Relaxed surfaces of Sr3Lu4O9 (R-3)

Miller indices refer to the conventional cell with roughly a = 5.9 Å, c = 24.4 Å. A slab's termination, or an adsorbate's site, needn't be the most stable one. Unless it was free, the lattice is the bulk crystal's, which may come from another functional.

A (01-12) slab (12 Lu, 27 O and 9 Sr atoms), relaxed in r2SCAN+rVV10 with the first 16 atoms held:
48
Lattice="5.8524 0 0 0 8.8832 0 0 0 28.8813" pbc="T T F"
O 0 6.955 12.387
Sr 2.926 6.955 12.387
O 2.368 3.73 12.968
Sr 0 4.473 13.193
O 1.12 0.475 13.807
Lu 2.926 1.634 13.852
Lu 0 7.522 14.447
O 4.175 0.107 14.7
O 1.463 5.991 14.731
O 4.389 5.991 14.731
O 4.604 2.993 14.762
Lu 2.926 4.461 15.015
Lu 0 1.466 15.61
O 1.806 2.625 15.655
Sr 2.926 7.51 16.269
O 0.558 8.253 16.494
O 2.409 8.62 7.745
Sr 0.171 0.371 8.022
O 5.438 5.565 8.362
Sr 3.131 6.411 8.468
O 4.38 2.249 9.111
Lu 0.029 3.709 9.296
Lu 3.045 0.57 9.583
O 4.757 8.096 9.727
O 1.388 2.038 9.83
O 1.819 4.936 10.109
Lu 0.201 6.485 10.311
O 1.834 7.851 10.44
Lu 3.005 3.338 10.928
O 4.847 4.502 10.975
Sr 0.096 0.622 11.581
O 3.519 1.304 11.793
Sr 5.674 4.949 17.088
O 3.06 4.956 17.13
O 5.376 1.963 17.648
Sr 2.939 2.538 17.93
O 4.003 7.492 18.437
Lu 0.061 8.54 18.519
O 1.671 0.961 19.3
Lu 2.924 5.491 19.26
O 1.218 6.963 19.311
O 4.654 4.212 19.403
Lu 0.037 2.46 19.644
O 1.535 3.974 19.685
Lu 3.08 8.401 20.119
O 4.775 0.725 20.225
Sr 5.806 5.733 20.899
O 3.546 6.553 21.077

A (01-12) slab (24 Lu, 54 O and 18 Sr atoms), relaxed in r2SCAN+rVV10 with the first 36 atoms held:
96
Lattice="5.8524 0 0 0 17.7664 0 0 0 29.4621" pbc="T T F"
O 0 6.955 12.387
Sr 2.926 6.955 12.387
O 0 15.839 12.387
Sr 2.926 15.839 12.387
O 2.368 3.73 12.968
O 2.368 12.614 12.968
Sr 0 4.473 13.193
Sr 0 13.356 13.193
O 1.12 0.475 13.807
O 1.12 9.358 13.807
Lu 2.926 1.634 13.852
Lu 2.926 10.517 13.852
Lu 0 7.522 14.447
Lu 0 16.406 14.447
O 4.175 0.107 14.7
O 1.463 5.991 14.731
O 4.389 5.991 14.731
O 4.175 8.99 14.7
O 1.463 14.875 14.731
O 4.389 14.875 14.731
O 4.604 2.993 14.762
O 4.604 11.876 14.762
Lu 2.926 4.461 15.015
Lu 2.926 13.344 15.015
Lu 0 1.466 15.61
Lu 0 10.349 15.61
O 1.806 2.625 15.655
O 1.806 11.508 15.655
Sr 2.926 7.51 16.269
Sr 2.926 16.393 16.269
O 0.558 8.253 16.494
O 0.558 17.136 16.494
Sr 0 5.028 17.075
O 2.926 5.028 17.075
Sr 0 13.911 17.075
O 2.926 13.911 17.075
O 2.367 17.492 7.731
Sr 0.139 0.369 8.026
O 5.288 5.478 8.394
O 5.384 14.369 8.371
Sr 3.109 15.266 8.426
Sr 3.011 6.223 8.645
O 4.319 2.231 9.114
O 4.092 11.242 9.256
Lu 5.784 12.487 9.299
Lu 5.812 3.666 9.356
Lu 3.009 0.529 9.579
O 4.724 16.951 9.703
O 1.345 2.014 9.838
Lu 2.94 9.533 9.846
O 1.47 7.969 9.901
O 4.175 7.771 10.123
O 1.805 13.867 10.054
O 1.726 4.935 10.198
O 1.31 11.014 10.153
Lu 0.027 6.503 10.261
Lu 0.169 15.325 10.29
O 1.795 16.732 10.448
Lu 2.935 12.335 10.926
Lu 2.949 3.29 10.953
O 4.765 4.46 11.011
O 4.85 13.409 10.992
Sr 0.008 9.458 11.546
Sr 0.079 0.573 11.587
O 3.49 1.277 11.794
O 3.449 10.07 11.818
O 5.33 10.796 17.644
O 5.289 1.823 17.668
Sr 2.848 2.527 17.875
Sr 2.918 11.408 17.916
O 3.929 7.457 18.47
Lu 5.844 8.531 18.536
O 4.014 16.406 18.452
Lu 5.829 17.576 18.509
O 1.131 4.134 19.014
Lu 2.757 5.541 19.172
Lu 2.899 14.363 19.201
O 1.616 9.853 19.31
O 4.604 13.095 19.339
O 1.2 15.931 19.264
O 1.121 7 19.408
O 1.581 1.086 19.625
Lu 5.839 11.334 19.616
O 1.456 12.898 19.561
O 4.054 3.915 19.759
Lu 5.77 2.571 19.883
Lu 2.967 17.201 20.106
Lu 2.994 8.38 20.163
O 4.686 9.624 20.206
O 4.46 0.869 20.349
Sr 5.768 14.643 20.817
Sr 5.669 5.6 21.036
O 3.394 6.497 21.091
O 3.491 15.388 21.068
Sr 2.787 2.731 21.436
O 0.559 3.374 21.731

A (02-27) slab (20 Lu, 45 O and 15 Sr atoms), relaxed in r2SCAN+rVV10 with the first 18 atoms held:
80
Lattice="5.8524 0 0 2.9262 20.2443 0 0 0 24.9559" pbc="T T F"
O 4.175 7.125 11.085
O 4.604 9.918 11.814
Sr 2.926 5.322 12.269
Lu 5.852 8.237 12.285
O 8.221 19.693 12.296
Lu 2.926 11.287 12.399
O 6.972 16.331 12.358
O 2.926 2.72 12.478
Sr 5.852 2.72 12.478
O 4.389 12.842 12.478
O 7.315 12.842 12.478
O 1.806 9.354 12.598
Lu 5.852 14.398 12.556
Sr 2.926 0.119 12.687
O 6.41 5.992 12.66
Lu 2.926 17.448 12.671
O 4.175 15.767 13.142
O 4.604 18.56 13.87
O 6.89 12.305 8.105
O 2.477 2.212 8.234
O 5.44 6.074 8.332
Sr 5.766 8.406 8.346
O 3.929 19.292 8.263
Lu 2.814 11.342 8.421
Lu 5.844 14.241 8.359
O 4.507 15.914 8.352
O 3.496 9.12 8.53
Lu 2.976 17.28 8.455
Lu 2.721 0.072 8.579
Sr 6.022 3.09 8.555
O 7.448 15.699 8.651
Sr 3.103 5.926 8.911
O 4.133 12.811 8.884
O 7.117 18.886 9.102
O 4.964 1.58 10.109
O 1.543 4.275 10.222
O 1.19 7.643 10.25
Sr 5.914 16.95 10.152
Lu 2.894 19.85 10.211
Lu 3.047 2.611 10.303
O 2.227 10.903 10.328
Sr 3.044 14.457 10.335
O 4.372 4.31 10.371
O 5.802 14.398 10.44
O 2 0.554 10.515
Lu 5.891 5.777 10.478
Sr 5.821 11.843 10.596
O 3.421 17.558 10.576
Lu 2.928 8.867 10.672
Lu 5.851 16.818 14.284
O 3.853 4.887 14.441
O 5.358 8.126 14.38
Sr 2.958 13.842 14.36
O 2.977 11.287 14.515
Lu 2.887 19.908 14.478
O 1.481 1.131 14.584
Sr 5.734 11.228 14.621
O 6.552 14.782 14.627
O 4.31 1.165 14.733
Lu 2.806 2.829 14.653
Lu 5.884 5.835 14.745
O 7.589 18.042 14.706
O 0.888 3.861 14.847
Sr 2.865 8.735 14.804
O 1.661 6.799 15.854
Sr 5.676 19.758 16.044
O 4.646 12.874 16.072
O 7.183 9.986 16.305
Sr 5.683 2.35 16.401
Lu 3.131 5.368 16.377
O 5.283 16.565 16.426
Lu 5.803 8.405 16.5
Lu 5.965 14.343 16.535
O 4.272 9.771 16.604
Lu 2.934 11.444 16.597
Sr 3.013 17.279 16.61
O 3.339 19.611 16.624
O 3.375 3.229 16.722
O 4.849 6.393 16.693
O 7.741 13.38 16.851

A (10-17) slab (16 Lu, 36 O and 12 Sr atoms), relaxed in r2SCAN+rVV10 with the first 26 atoms held:
64
Lattice="5.8524 0 0 -2.9262 14.3997 0 0 0 26.9666" pbc="T T F"
Sr 2.926 0.252 11.744
O 0.558 8.452 11.655
Lu 0 10.522 11.766
Lu 0 6.296 11.927
O 0 4.162 12.037
Sr 2.926 4.162 12.037
Lu 0 2.029 12.148
Sr 2.926 8.073 12.331
Lu 2.926 12.203 12.309
O 2.368 14.273 12.42
O -1.806 10.228 12.889
O 1.249 11.022 13.44
O 1.678 1.466 13.527
O 1.463 6.244 13.483
O 4.389 6.244 13.483
O 4.733 2.259 14.078
O -2.368 12.615 14.546
Sr 0 4.415 14.635
Lu 0 0.285 14.658
Lu 2.926 10.459 14.819
Sr 0 8.325 14.929
O 2.926 8.325 14.929
Lu 2.926 6.191 15.039
Lu 2.926 1.965 15.2
Sr 0 12.235 15.223
O 2.368 4.035 15.312
Sr 3.5 9.789 7.901
O -1.252 7.459 8.047
O 2.411 12.012 8.073
O 1.991 8.192 8.439
O 3.24 4.057 8.573
Lu 3.002 6.305 8.861
Lu 0.577 12.101 9.017
O 0.034 14.271 8.975
Lu 2.872 2.047 9.135
Lu 0.211 8.058 9.366
O -0.401 10.207 9.417
Sr -2.482 13.74 9.433
Sr -0.252 4.15 9.518
O 1.077 6.045 9.995
O 1.1 1.924 10.198
O 4.009 6.233 10.697
O 4.027 2.252 10.832
O 1.53 11.952 10.803
O -1.197 12.543 11.14
O 1.231 14.27 15.881
O -1.081 10.199 16.093
O 1.426 0.509 16.24
O -1.107 6.212 16.282
O 1.846 10.612 16.776
O 1.825 6.451 16.96
O 3.397 2.366 17.385
Sr 3.172 8.335 17.449
Sr 3.055 13.028 17.474
Lu 2.704 4.444 17.573
Lu 3.162 0.227 17.74
Lu 0.054 10.418 17.812
O -0.447 12.497 17.913
Lu -0.092 6.151 18.109
O -0.339 8.41 18.373
O 0.918 4.254 18.488
O 4.919 0.233 18.825
O 4.157 5.006 18.935
Sr 5.183 2.697 19.044

A (11-26) slab (20 Lu, 45 O and 15 Sr atoms), relaxed in r2SCAN+rVV10 with the first 26 atoms held:
80
Lattice="10.1366 0 0 3.3789 10.0869 0 0 0 26.9212" pbc="T T F"
O 2.98 6.593 11.443
O 7.082 6.518 11.548
Lu 11.826 8.548 11.461
O 10.062 9.759 11.639
Lu 6.758 4.361 12.071
O 0.845 2.447 12.504
O 5.913 2.447 12.504
Sr 10.137 4.916 12.467
Sr 5.068 10.064 12.541
Lu 5.068 0.533 12.937
O 5.143 5.221 13.369
Lu 3.379 6.432 13.547
O 8.123 8.462 13.46
O 12.225 8.387 13.565
O 3.379 1.598 13.696
Sr 8.447 1.598 13.696
O 8.048 4.895 13.827
Lu 6.758 6.851 13.845
O 2.014 4.821 13.932
O 4.994 8.061 14.022
Lu 1.689 2.663 14.455
Sr 5.068 3.218 14.85
O 0.845 0.749 14.887
O 5.913 0.749 14.887
Sr 10.137 8.367 14.925
Lu 3.379 8.922 15.32
Sr 9.926 8.118 7.838
Sr 1.343 3.466 7.891
O 10.488 5.867 7.94
O 6.568 5.149 7.979
Lu 5.075 3.788 8.333
O 5.056 1.582 8.469
O 3.27 4.835 8.53
O 9.454 1.834 8.553
O 5.16 9.072 8.613
Lu 13.445 9.897 8.892
O 7.989 8.238 9.124
O 11.986 8.378 9.079
Lu 3.489 0.206 9.174
Sr 8.588 5.133 9.2
Sr 5.625 6.85 9.464
O 2.082 1.791 9.609
Lu 11.965 6.116 9.564
Sr 6.843 1.651 10.168
O 11.069 4.283 10.214
O 5.504 3.994 10.317
Lu 10.272 2.324 10.547
O 9.803 0.131 10.992
O 10.266 6.96 10.955
O 8.448 3.361 11.16
Lu 8.475 8.123 11.213
O 7.18 10.018 11.22
Sr 3.317 3.397 11.342
O 10.209 3.516 15.698
O 2.937 6.837 15.81
Lu 8.48 4.748 15.894
O 11.825 10.047 15.944
O 7.077 6.644 15.967
O 2.956 3.27 16.145
Lu 11.765 5.124 16.15
Sr 3.54 0.467 16.164
O 7.195 3.084 16.239
O 10.016 6.374 16.363
Lu 6.717 0.787 16.989
Sr 9.914 1.624 17.229
Sr 4.871 6.458 17.388
O 9.531 8.855 17.452
O 4.958 1.892 17.564
Lu 8.204 7.19 17.649
O 3.742 8.901 17.742
Sr 11.693 7.719 17.931
O 8.105 5.119 18.133
O 2.329 5.261 18.131
Lu 3.382 3.265 18.199
O 2.088 1.324 18.335
Lu 6.843 3.449 18.334
O 6.51 8.292 18.371
O 7.917 1.613 18.573
O 5.048 4.476 18.668
Lu 5.14 9.56 19.044

A (10-17) slab (16 Lu, 36 O and 12 Sr atoms), relaxed in r2SCAN+rVV10 with the first 26 atoms held:
64
Lattice="5.8524 0 0 -2.9262 14.3997 0 0 0 27.0537" pbc="T T F"
O 0.558 10.364 11.698
Sr 2.926 2.165 11.787
Lu 0 12.434 11.81
Lu 0 8.208 11.971
O 0 6.075 12.081
Sr 2.926 6.075 12.081
Lu 0 3.941 12.191
Sr 2.926 9.985 12.375
Lu 2.926 14.115 12.352
O 5.295 1.785 12.464
O -1.806 12.14 12.932
O -1.463 8.156 13.527
O 1.463 8.156 13.527
O 1.249 12.934 13.483
O 1.678 3.378 13.57
O 4.733 4.171 14.122
O 0.558 0.127 14.59
Lu 0 2.197 14.702
Sr 0 6.327 14.679
Lu 2.926 12.371 14.862
Sr 0 10.237 14.973
O 2.926 10.237 14.973
Lu 2.926 8.103 15.083
Lu 2.926 3.878 15.244
Sr 0 14.147 15.267
O 2.368 5.948 15.355
O 0.947 4.104 8.124
O 2.097 14.377 8.169
O 2.071 10.135 8.54
Sr 3.016 12.382 8.904
Sr 0.11 2.091 9.006
O 3.457 6.198 8.994
Lu 2.795 4.068 9.074
Lu 2.927 8.223 9.058
O 2.753 1.876 9.245
Lu 0.35 14.237 9.256
O -0.446 12.076 9.4
Sr -0.004 5.747 9.461
Lu 0.255 10.104 9.593
O 1.271 7.988 10.209
O -1.491 8.921 10.384
O 4.595 3.825 10.47
O 1.695 13.423 10.742
O 1.758 4.263 10.895
O -1.053 14.319 11.229
O 3.994 1.922 15.776
O 1.251 12.138 16.205
O 1.293 2.818 16.401
O -1.51 12.302 16.437
O -1.405 7.461 16.678
O 1.666 8.353 16.833
O 3.51 4.327 17.495
Lu 2.728 6.257 17.452
Sr 2.996 10.578 17.591
Lu 3.203 2.02 17.744
O 2.62 0.012 17.881
Lu 0.045 8.12 18.027
Lu 0.183 12.258 18.009
Sr -2.801 14.241 17.983
Sr 0.021 3.967 18.133
O -0.461 10.141 18.194
O 0.953 6.243 18.579
O 4.998 1.923 18.708
O 2.073 12.299 18.878

A (0001) slab (8 Lu, 18 O and 6 Sr atoms), relaxed in r2SCAN+rVV10 with the first 12 atoms held:
32
Lattice="5.8524 0 0 -2.9262 5.0683 0 0 0 31.3174" pbc="T T F"
Lu 0 3.379 12.859
Sr 2.926 1.689 13.54
O 0.558 1.764 14.313
O -1.678 3.703 14.313
O 1.12 4.669 14.313
Lu 0 0 15.402
Lu 0 3.379 15.915
O -0.558 1.615 17.005
O 1.806 3.778 17.005
O -1.249 4.744 17.005
Sr 2.926 1.689 17.777
Lu 0 0 18.458
Lu 0 0 8.053
O 1.728 0.292 8.965
O 4.736 1.351 8.965
O 2.315 3.426 8.965
Sr 0 3.379 9.683
Lu 2.926 1.689 10.193
O 3.352 0.005 11.546
O 1.254 2.163 11.546
O 4.172 2.901 11.546
Sr 0 0 11.599
Sr 0 3.379 19.718
O 1.68 0.478 19.771
O 4.598 1.216 19.771
O 2.5 3.374 19.771
Lu 2.926 1.689 21.124
Sr 0 0 21.635
O 1.117 2.028 22.352
O -1.728 3.087 22.352
O 0.611 5.021 22.352
Lu 0 3.379 23.265

A (01-12) slab (20 Lu, 45 O and 15 Sr atoms), relaxed in r2SCAN+rVV10 with the first 31 atoms held:
80
Lattice="5.8524 0 0 0 8.8832 0 0 0 38.256" pbc="T T F"
O 4.175 0.107 14.7
O 1.463 5.991 14.731
O 4.389 5.991 14.731
O 4.604 2.993 14.762
Lu 2.926 4.461 15.015
Lu 0 1.466 15.61
O 1.806 2.625 15.655
Sr 2.926 7.51 16.269
O 0.558 8.253 16.494
Sr 0 5.028 17.075
O 2.926 5.028 17.075
O 5.295 1.803 17.656
Sr 2.926 2.545 17.88
O 4.046 7.43 18.494
Lu 0 8.589 18.54
Lu 2.926 5.595 19.135
O 1.678 1.065 19.449
O 1.463 4.064 19.418
O 4.389 4.064 19.418
O 1.249 7.062 19.388
Lu 0 2.533 19.702
O 4.733 0.697 20.343
Lu 2.926 8.421 20.297
Sr 0 5.582 20.956
O 3.484 6.325 21.181
O 0 3.1 21.762
Sr 2.926 3.1 21.762
O 2.368 8.758 22.343
Sr 0 0.617 22.568
O 1.12 5.502 23.181
Lu 2.926 6.661 23.227
O 2.365 8.549 7.77
Sr 0.152 0.368 7.975
O 5.41 5.529 8.41
Sr 3.127 6.357 8.515
O 4.359 2.211 9.154
Lu 0.042 3.669 9.301
Lu 3.035 0.506 9.585
O 4.803 8.092 9.664
O 1.394 1.978 9.801
O 1.815 4.866 10.066
Lu 0.197 6.464 10.346
O 1.852 7.796 10.542
Lu 3.019 3.306 10.901
O 4.908 4.393 11.015
Sr 0.094 0.642 11.542
O 3.496 1.192 11.814
O 5.517 7.057 12.349
Sr 3.045 7.341 12.586
O 2.368 3.642 12.942
Sr 0.016 4.495 13.221
O 1.164 0.429 13.807
Lu 2.938 1.654 13.843
Lu 5.85 7.524 14.431
O 4.038 2.313 23.776
Lu 5.75 3.631 23.845
O 4.606 8.073 24.134
O 4.168 5.179 24.151
Lu 2.89 0.616 24.411
O 1.129 1.932 24.452
Lu 0.019 6.514 24.948
O 1.833 7.655 25.054
Sr 2.833 3.618 25.638
O 0.559 4.516 25.804
Sr 5.828 0.819 26.511
O 3.32 1.088 26.471
O 5.395 7.042 27.021
Sr 2.948 7.509 27.288
O 3.975 3.654 27.777
Lu 0.041 4.686 27.84
Lu 2.949 1.629 28.554
O 1.217 3.107 28.602
O 1.434 0.159 28.668
O 1.648 5.984 28.704
O 4.548 0.262 28.991
Lu 0.02 7.464 29.038
Lu 3.051 4.531 29.469
O 4.763 5.71 29.561
Sr 5.762 1.924 30.218
O 3.497 2.683 30.419

A (01-12) slab (40 Lu, 90 O and 30 Sr atoms), relaxed in r2SCAN+rVV10 with the first 60 atoms held:
160
Lattice="5.8524 0 0 0 17.7664 0 0 0 38.8368" pbc="T T F"
O 4.604 2.993 14.762
O 4.604 11.876 14.762
Lu 2.926 4.461 15.015
Lu 2.926 13.344 15.015
Lu 0 1.466 15.61
Lu 0 10.349 15.61
O 1.806 2.625 15.655
O 1.806 11.508 15.655
Sr 2.926 7.51 16.269
Sr 2.926 16.393 16.269
O 0.558 8.253 16.494
O 0.558 17.136 16.494
Sr 0 5.028 17.075
O 2.926 5.028 17.075
Sr 0 13.911 17.075
O 2.926 13.911 17.075
O 5.295 1.803 17.656
O 5.295 10.686 17.656
Sr 2.926 2.545 17.88
Sr 2.926 11.428 17.88
O 4.046 7.43 18.494
Lu 0 8.589 18.54
O 4.046 16.313 18.494
Lu 0 17.472 18.54
Lu 2.926 5.595 19.135
Lu 2.926 14.478 19.135
O 1.678 1.065 19.449
O 1.463 4.064 19.418
O 4.389 4.064 19.418
O 1.249 7.062 19.388
O 1.678 9.948 19.449
O 1.463 12.947 19.418
O 4.389 12.947 19.418
O 1.249 15.946 19.388
Lu 0 2.533 19.702
Lu 0 11.416 19.702
O 4.733 0.697 20.343
Lu 2.926 8.421 20.297
O 4.733 9.581 20.343
Lu 2.926 17.305 20.297
Sr 0 5.582 20.956
Sr 0 14.465 20.956
O 3.484 6.325 21.181
O 3.484 15.208 21.181
O 0 3.1 21.762
Sr 2.926 3.1 21.762
O 0 11.983 21.762
Sr 2.926 11.983 21.762
O 2.368 8.758 22.343
O 2.368 17.641 22.343
Sr 0 0.617 22.568
Sr 0 9.5 22.568
O 1.12 5.502 23.181
Lu 2.926 6.661 23.227
O 1.12 14.385 23.181
Lu 2.926 15.544 23.227
Lu 0 3.667 23.822
Lu 0 12.55 23.822
O 4.175 5.135 24.075
O 4.175 14.018 24.075
O 2.274 17.439 7.747
Sr 0.053 0.299 8.051
O 5.314 5.431 8.362
O 5.306 14.334 8.456
Sr 3.027 15.198 8.466
Sr 3.037 6.199 8.552
O 4.263 2.208 9.222
O 4.091 11.186 9.261
Lu 5.788 12.427 9.335
Lu 5.78 3.664 9.397
O 1.502 7.94 9.478
Lu 2.915 0.472 9.579
O 4.613 16.902 9.693
O 1.299 2.004 9.845
Lu 2.941 9.499 9.851
Lu 0.108 6.557 10.147
O 1.758 13.835 10.097
O 1.746 4.917 10.181
O 4.175 7.702 10.197
O 1.322 10.961 10.184
Lu 0.057 15.273 10.37
O 1.625 16.76 10.51
Lu 2.932 3.225 10.915
O 4.708 4.502 11.023
Lu 2.932 12.311 10.983
O 4.901 13.267 11.066
Sr 5.835 0.583 11.585
Sr 5.85 9.473 11.58
O 3.401 1.19 11.823
O 3.459 10.061 11.837
Sr 2.957 6.569 12.167
O 0.43 6.95 12.288
O 5.37 15.905 12.395
Sr 2.924 16.263 12.521
O 2.372 3.702 12.945
O 2.357 12.509 13.018
Sr 0.018 4.472 13.187
Sr 0.035 13.344 13.256
O 1.12 0.459 13.797
O 1.052 9.385 13.826
Lu 2.912 1.644 13.879
Lu 2.914 10.462 13.878
O 4.172 6.085 14.347
Lu -0.001 7.507 14.387
O 1.713 15.057 14.449
Lu 5.847 16.376 14.449
O 4.16 0.085 14.68
O 4.198 8.988 14.78
O 1.18 5.785 14.974
O 4.65 14.737 15.073
O 4.129 2.274 23.764
O 1.746 11.226 23.863
O 4.58 8.023 24.057
O 4.618 16.925 24.157
Lu 2.932 0.635 24.388
O 1.214 1.953 24.388
Lu 2.927 9.504 24.45
O 4.607 10.926 24.49
Lu 0.012 6.548 24.959
O 1.874 7.625 25.011
Lu 0.014 15.367 24.958
O 1.807 16.551 25.04
Sr 2.891 3.666 25.581
Sr 2.908 12.539 25.65
O 0.569 4.502 25.819
O 0.554 13.308 25.892
Sr 0.002 0.748 26.316
O 3.409 1.105 26.441
O 2.497 10.06 26.549
Sr 5.822 10.442 26.669
O 5.319 6.949 27
O 5.377 15.82 27.014
Sr 2.929 7.537 27.257
Sr 2.943 16.427 27.252
O 3.877 3.743 27.771
O 4.071 12.508 27.813
Lu 5.847 4.7 27.854
Lu 5.846 13.785 27.922
O 1.301 0.25 28.327
Lu 2.869 1.738 28.467
O 4.603 9.309 28.64
O 1.168 3.175 28.74
O 1.604 6.049 28.653
Lu 2.819 10.453 28.69
O 1.18 12.094 28.656
Lu 5.837 7.511 28.986
O 1.628 15.006 28.992
O 4.166 0.109 29.143
Lu 0.011 16.539 29.258
O 1.424 9.071 29.359
Lu 2.998 13.347 29.439
Lu 2.991 4.583 29.502
O 4.688 5.825 29.576
O 4.515 14.802 29.615
Sr 5.742 10.812 30.285
Sr 5.751 1.813 30.371
O 3.473 2.677 30.381
O 3.465 11.579 30.475
Sr 2.873 16.711 30.785
O 0.652 17.338 31.089

A (02-27) slab (32 Lu, 72 O and 24 Sr atoms), relaxed in r2SCAN+rVV10 with the first 52 atoms held:
128
Lattice="5.8524 0 0 2.9262 20.2443 0 0 0 31.1263" pbc="T T F"
O 2.926 2.72 12.478
Sr 5.852 2.72 12.478
O 4.389 12.842 12.478
O 7.315 12.842 12.478
O 1.806 9.354 12.598
Lu 5.852 14.398 12.556
Sr 2.926 0.119 12.687
O 6.41 5.992 12.66
Lu 2.926 17.448 12.671
O 4.175 15.767 13.142
O 4.604 18.56 13.87
Sr 2.926 13.964 14.326
Lu 5.852 16.878 14.342
O 4.046 4.729 14.415
O 5.295 8.09 14.353
O 1.463 1.24 14.535
O 4.389 1.24 14.535
O 2.926 11.362 14.535
Sr 5.852 11.362 14.535
Lu 2.926 19.929 14.456
Lu 2.926 2.795 14.613
Lu 5.852 5.846 14.728
Sr 2.926 8.76 14.744
O 6.41 14.634 14.716
O 7.659 17.995 14.655
O 1.249 4.164 15.199
O 1.678 6.957 15.927
Sr 5.852 2.361 16.382
Lu 2.926 5.276 16.399
O 5.295 16.732 16.41
Lu 5.852 8.327 16.513
O 4.046 13.371 16.472
O 1.463 9.882 16.592
O 4.389 9.882 16.592
O 2.926 20.004 16.592
Sr 5.852 20.004 16.592
O 4.733 6.393 16.711
Lu 2.926 11.437 16.67
O 3.484 3.031 16.773
Lu 5.852 14.488 16.784
Sr 2.926 17.402 16.801
O 7.101 12.806 17.256
O 7.53 15.599 17.984
Sr 5.852 11.003 18.439
O 1.12 1.768 18.529
O 2.368 5.13 18.467
Lu 2.926 13.918 18.456
Sr 2.926 8.401 18.648
O 5.852 8.401 18.648
Lu 5.852 16.968 18.57
O 4.389 18.524 18.648
O 7.315 18.524 18.648
O 6.883 12.344 8.106
O 2.532 2.244 8.235
O 3.916 19.336 8.234
O 5.481 6.031 8.325
Lu 5.844 14.288 8.342
Sr 5.747 8.38 8.355
Lu 2.809 11.382 8.417
O 4.466 15.923 8.388
Lu 2.964 17.34 8.436
O 3.497 9.178 8.508
Lu 2.719 0.093 8.559
Sr 6.06 3.096 8.571
O 7.418 15.763 8.606
Sr 3.135 5.878 8.923
O 4.127 12.853 8.872
O 7.116 18.921 9.108
O 5.015 1.622 10.172
O 1.591 4.296 10.23
Sr 5.91 16.982 10.181
Lu 2.903 19.869 10.239
Lu 3.077 2.613 10.32
O 1.19 7.674 10.26
O 2.23 10.936 10.334
Sr 3.036 14.551 10.259
O 4.406 4.318 10.43
O 5.852 14.402 10.429
O 2.015 0.57 10.491
Lu 5.926 5.784 10.475
Sr 5.815 11.871 10.533
O 3.408 17.575 10.544
Lu 2.937 8.893 10.63
O 4.194 7.141 10.967
O 4.617 9.914 11.756
Sr 2.968 5.323 12.32
Lu 5.865 8.274 12.291
O 8.253 19.696 12.312
Lu 2.919 11.353 12.403
O 6.953 16.373 12.391
O 4.751 14.993 18.735
Lu 2.934 20.013 18.723
Lu 2.914 2.847 18.835
Sr 5.811 5.798 18.806
O 3.452 11.67 18.814
O 4.162 1.208 19.37
O 4.584 3.981 20.159
Lu 5.841 2.228 20.496
O 6.763 10.552 20.635
O 2.445 13.791 20.582
Sr 5.89 19.495 20.594
Lu 2.853 5.338 20.652
O 4.373 6.804 20.697
O 5.852 16.964 20.697
O 0.696 0.185 20.792
Lu 5.701 8.509 20.806
O 1.736 3.448 20.867
O 1.336 6.825 20.896
Lu 2.949 11.497 20.887
Sr 5.795 14.384 20.946
Sr 2.816 16.815 20.868
O 3.763 9.499 20.954
O 4.589 12.445 22.018
Sr 5.644 5.243 22.203
O 7.578 18.513 22.254
O 4.287 15.603 22.52
O 5.282 1.944 22.618
Sr 2.719 8.025 22.555
Lu 6.059 11.029 22.567
Lu 2.888 14.026 22.691
O 7.238 15.443 22.738
Lu 3.044 19.984 22.709
Sr 3.031 2.742 22.771
O 3.298 5.091 22.801
Lu 5.861 17.078 22.784
O 6.246 8.878 22.891
O 1.936 12.03 22.893
O 4.822 19.022 23.02
